Relaxed point defects in Zr4SiN2 (Cmcm)

Each is one defect in a periodic cell, named by the atoms that it adds and removes. Nearby atoms may have rearranged, and its site needn't be the most stable one. Unless it was free, the lattice is the bulk crystal's, which may come from another functional.

One Zr vacancy (N20Si10Zr39), relaxed in r2SCAN:
69
Lattice="-8.5718 -5.4756 0 17.1437 0 0 0 0 11.455" pbc="T T T"
Zr -5.151 -5.471 0.001
Zr -1.723 -5.467 0.017
Zr 1.723 -5.467 0.017
Zr 5.151 -5.471 0.001
N -1.723 -1.458 0.714
N 1.723 -1.458 0.714
N 5.146 -1.466 0.71
N 8.572 -1.471 0.691
N 11.998 -1.466 0.71
Zr -3.444 -2.923 1.24
Zr 0 -2.914 1.237
Zr 3.444 -2.923 1.24
Zr 6.866 -2.93 1.248
Zr 10.277 -2.93 1.248
Zr 8.572 -0.793 2.835
Si -5.162 -4.286 2.902
Si -1.717 -4.289 2.864
Si 1.717 -4.289 2.864
Si 5.162 -4.286 2.902
Si 8.572 -4.295 2.907
Zr 1.718 -0.82 2.872
Zr 5.157 -0.828 2.881
Zr 11.986 -0.828 2.881
Zr 15.426 -0.82 2.872
Zr -3.438 -2.932 4.489
Zr 0 -2.915 4.482
Zr 3.438 -2.932 4.489
Zr 6.939 -2.911 4.614
Zr 10.205 -2.911 4.614
N -1.716 -1.462 5.017
N 1.716 -1.462 5.017
N 5.18 -1.491 5.049
N 11.964 -1.491 5.049
N 8.572 -1.424 4.971
Zr 3.476 -0.037 5.701
Zr 6.907 -0.005 5.699
Zr 10.237 -0.005 5.699
Zr 13.668 -0.037 5.701
Zr 8.572 -5.444 5.765
N 6.705 -4.094 6.42
N 10.439 -4.094 6.42
N -3.407 -4.033 6.46
N 0 -4.029 6.46
N 3.407 -4.033 6.46
Zr -1.705 -2.567 6.955
Zr 1.705 -2.567 6.955
Zr 5.098 -2.59 6.977
Zr 12.046 -2.59 6.977
Zr -6.869 -4.613 8.531
Zr 6.869 -4.613 8.531
Si 6.95 -1.257 8.515
Si 10.193 -1.257 8.515
Zr -3.388 -4.703 8.604
Zr 3.388 -4.703 8.604
Zr 0 -4.648 8.615
Si 0 -1.154 8.555
Si 3.414 -1.162 8.581
Si 13.729 -1.162 8.581
Zr 8.572 -2.558 10.227
Zr -1.72 -2.542 10.208
Zr 1.72 -2.542 10.208
Zr 5.175 -2.539 10.191
Zr 11.968 -2.539 10.191
N -3.435 -4.003 10.732
N 0 -4.004 10.744
N 3.435 -4.003 10.732
N 6.848 -4.006 10.742
N 10.296 -4.006 10.742
Zr 8.572 -5.467 11.445

One N vacancy (N19Si10Zr40), relaxed in r2SCAN:
69
Lattice="-8.5718 -5.4756 0 17.1437 0 0 0 0 11.455" pbc="T T T"
Zr -5.141 -5.47 0.002
Zr 5.141 -5.47 0.002
Zr 8.572 -5.454 0.014
N -1.707 -1.457 0.72
N 1.707 -1.457 0.72
N 5.096 -1.462 0.714
N 12.048 -1.462 0.714
Zr 6.737 -2.955 1.239
Zr 10.407 -2.955 1.239
Zr 0 -2.945 1.242
Zr -3.407 -2.916 1.252
Zr 3.407 -2.916 1.252
Si 8.572 -4.221 2.802
Si -5.128 -4.316 2.872
Si -1.703 -4.318 2.856
Si 1.703 -4.318 2.856
Si 5.128 -4.316 2.872
Zr 8.572 -0.875 2.857
Zr 1.7 -0.807 2.878
Zr 5.15 -0.825 2.863
Zr 11.994 -0.825 2.863
Zr 15.444 -0.807 2.878
Zr -3.424 -2.935 4.49
Zr 0 -2.938 4.483
Zr 3.424 -2.935 4.49
Zr 6.846 -2.948 4.502
Zr 10.298 -2.948 4.502
N -1.706 -1.47 5.018
N 1.706 -1.47 5.018
N 5.14 -1.476 5.011
N 8.572 -1.483 5.001
N 12.004 -1.476 5.011
Zr 3.431 -0.008 5.74
Zr 6.859 -0.008 5.707
Zr 10.284 -0.008 5.707
Zr 13.713 -0.008 5.74
Zr 0 -0.012 5.768
N -3.421 -4.015 6.442
N 0 -4.019 6.442
N 3.421 -4.015 6.442
N 6.858 -4.009 6.453
N 10.286 -4.009 6.453
Zr -1.709 -2.553 6.967
Zr 1.709 -2.553 6.967
Zr 5.141 -2.546 6.968
Zr 8.572 -2.543 6.979
Zr 12.003 -2.546 6.968
Zr -3.432 -4.653 8.586
Zr 0 -4.666 8.602
Zr 3.432 -4.653 8.586
Zr -6.862 -4.644 8.607
Zr 6.862 -4.644 8.607
Si 0 -1.173 8.576
Si 3.422 -1.176 8.581
Si 6.858 -1.178 8.61
Si 10.286 -1.178 8.61
Si 13.721 -1.176 8.581
Zr -1.704 -2.535 10.213
Zr 1.704 -2.535 10.213
Zr 5.137 -2.535 10.218
Zr 12.007 -2.535 10.218
Zr 8.572 -2.554 10.266
N -3.419 -3.995 10.738
N 0 -4.02 10.75
N 3.419 -3.995 10.738
N 6.839 -4.018 10.751
N 10.305 -4.018 10.751
Zr -1.795 -5.423 11.434
Zr 1.795 -5.423 11.434
